Relaxed surfaces of Zn2SiS4 (I-42m)

Miller indices refer to the conventional cell with roughly a = 5.5 Å, c = 9.8 Å. A slab's termination, or an adsorbate's site, needn't be the most stable one. Unless it was free, the lattice is the bulk crystal's, which may come from another functional.

A (112) slab (16 S, 4 Si and 8 Zn atoms), relaxed in r2SCAN with the first 10 atoms held:
28
Lattice="6.1942 0 0 0 7.7356 0 0 0 25.8455" pbc="T T F"
Zn 0.682 1.934 10.72
Si 3.779 3.868 10.72
Zn 0.682 5.802 10.72
S 3.509 3.868 12.833
S 3.366 0 13.012
S 0.497 1.819 13.048
S 0.497 5.916 13.048
Si 1.364 0 13.741
Zn 4.461 1.934 13.741
Zn 4.461 5.802 13.741
S 2.139 0 6.89
S 5.498 1.82 6.927
S 5.498 5.916 6.927
Si 0.085 0 7.622
Zn 3.516 1.538 7.89
Zn 3.516 6.198 7.89
S 6.025 0 9.777
S 2.891 2.075 10.012
S 5.78 3.868 10.003
S 2.891 5.66 10.012
S 1.035 0 15.864
S 4.23 2.035 16.023
S 4.23 5.701 16.023
Zn 2.011 2.067 16.417
Zn 2.011 5.669 16.417
S 0.79 3.868 16.992
Si 4.757 3.868 17.094
S 3.918 3.868 18.882

A (112) slab (24 S, 6 Si and 12 Zn atoms), relaxed in r2SCAN with the first 14 atoms held:
42
Lattice="6.1942 0 0 0 7.7356 0 0 0 31.8876" pbc="T T F"
S 3.366 0 13.012
S 0.497 1.819 13.048
S 0.497 5.916 13.048
Si 1.364 0 13.741
Zn 4.461 1.934 13.741
Zn 4.461 5.802 13.741
S 1.094 0 15.854
S 0.951 3.868 16.033
S 4.276 2.048 16.069
S 4.276 5.687 16.069
Zn 2.046 1.934 16.762
Si 5.143 3.868 16.762
Zn 2.046 5.802 16.762
S 4.873 3.868 18.875
S 2.124 0 6.895
S 5.476 1.821 6.924
S 5.476 5.915 6.924
Si 0.068 0 7.61
Zn 3.5 1.537 7.905
Zn 3.5 6.198 7.905
S 6.001 0 9.766
S 2.884 2.084 10.024
S 5.792 3.868 9.98
S 2.884 5.652 10.024
Zn 0.647 1.921 10.716
Si 3.813 3.868 10.721
Zn 0.647 5.815 10.716
S 3.51 3.868 12.828
S 4.7 0 19.04
S 1.859 1.831 19.109
S 1.859 5.905 19.109
Si 2.71 0 19.794
Zn 5.814 1.931 19.776
Zn 5.814 5.805 19.776
S 2.385 0 21.917
S 5.58 2.032 22.061
S 5.58 5.703 22.061
Zn 3.364 2.065 22.466
Zn 3.364 5.671 22.466
S 2.136 3.868 23.024
Si 6.106 3.868 23.127
S 5.261 3.868 24.912
